Relaxed structures: Fm-3m Ni(100) on P2/c ScTaO4(010)

4 cells of Ni(100) on 1 of ScTaO4(010), with [01-1] along [100]; the film is strained by +4.4% and −2.4% in the plane and −1.1% along its normal. The learned potential PET-MAD placed the film on the substrate, for up to three pairs of terminations. DFT then relaxed up to 6 Å on each side of the interface, with the rest of the substrate held and the rest of the film rigid, and the same atoms of each slab alone.

The interface (Ni28O32Sc8Ta8), relaxed in r2SCAN+rVV10:
76
Lattice="4.8034 0 0 0.1299 5.1068 0 0 0 48" pbc="T T F"
O 3.561 0.28 7.231
O 1.292 2.287 7.231
Sc 4.893 3.837 7.84
Ta 2.425 1.281 8.318
O 3.543 2.829 8.851
O 1.44 4.843 8.855
O 3.469 0.292 10.005
O 1.389 2.269 10.002
Ta 2.499 3.831 10.463
Sc 0.033 1.276 11.222
O 3.742 3.024 11.619
O 1.253 4.637 11.62
O 3.681 0.482 12.896
O 1.187 2.072 12.896
Sc 0.097 3.83 13.252
Ta 2.434 1.277 14.076
O 3.522 2.881 14.485
O 1.476 4.779 14.485
O 3.458 0.328 15.682
O 1.411 2.226 15.682
Ta 2.499 3.83 16.091
Sc 0.032 1.277 16.915
O 3.746 3.035 17.271
O 1.252 4.625 17.271
O 3.681 0.482 18.572
O 1.187 2.072 18.572
Sc 0.097 3.83 18.927
Ta 2.434 1.277 19.752
O 3.522 2.881 20.16
O 1.476 4.779 20.16
O 3.458 0.328 21.358
O 1.411 2.226 21.358
Ta 2.499 3.83 21.766
Sc 0.032 1.277 22.591
O 3.746 3.035 22.946
O 1.252 4.625 22.946
O 3.681 0.477 24.229
O 1.188 2.076 24.229
Sc 0.098 3.83 24.592
Ta 2.434 1.276 25.4
O 3.527 2.872 25.808
O 1.473 4.787 25.808
O 3.479 0.32 27.007
O 1.392 2.232 27.008
Ta 2.501 3.829 27.416
Sc 0.034 1.276 28.178
O 3.671 2.944 28.582
O 1.33 4.714 28.582
Ni 1.204 0.034 30.478
Ni 3.672 2.515 30.478
Ni 3.612 0.048 30.648
Ni 1.263 2.502 30.648
Ni 0.101 3.828 32.238
Ni 2.503 3.828 32.229
Ni 0.036 1.275 32.252
Ni 2.438 1.275 32.264
Ni 3.607 0.001 33.969
Ni 1.269 2.548 33.969
Ni 3.67 2.567 33.968
Ni 1.336 5.089 33.968
Ni 0.036 1.275 35.678
Ni 2.438 1.275 35.678
Ni 0.101 3.828 35.678
Ni 2.503 3.828 35.678
Ni 1.27 2.551 37.393
Ni 3.671 2.551 37.393
Ni 1.335 5.105 37.393
Ni 3.736 5.105 37.393
Ni 0.036 1.275 39.108
Ni 2.438 1.275 39.108
Ni 0.101 3.828 39.108
Ni 2.503 3.828 39.108
Ni 1.27 2.551 40.823
Ni 3.671 2.551 40.823
Ni 1.335 5.105 40.823
Ni 3.736 5.105 40.823

The strained slab of Fm-3m Ni(100) alone (Ni28), relaxed in r2SCAN+rVV10:
28
Lattice="4.8034 0 0 0.1299 5.1068 0 0 0 24" pbc="T T F"
Ni 1.27 2.55 6.909
Ni 3.671 2.55 6.909
Ni 1.335 5.104 6.909
Ni 3.736 5.104 6.909
Ni 0.036 1.274 8.554
Ni 2.438 1.274 8.554
Ni 0.101 3.827 8.554
Ni 2.503 3.827 8.554
Ni 1.27 2.55 10.287
Ni 3.671 2.55 10.287
Ni 1.335 5.104 10.287
Ni 3.736 5.104 10.287
Ni 0.036 1.274 12
Ni 2.438 1.274 12
Ni 0.101 3.827 12
Ni 2.503 3.827 12
Ni 1.27 2.55 13.715
Ni 3.671 2.55 13.715
Ni 1.335 5.104 13.715
Ni 3.736 5.104 13.715
Ni 0.036 1.274 15.43
Ni 2.438 1.274 15.43
Ni 0.101 3.827 15.43
Ni 2.503 3.827 15.43
Ni 1.27 2.55 17.146
Ni 3.671 2.55 17.146
Ni 1.335 5.104 17.146
Ni 3.736 5.104 17.146
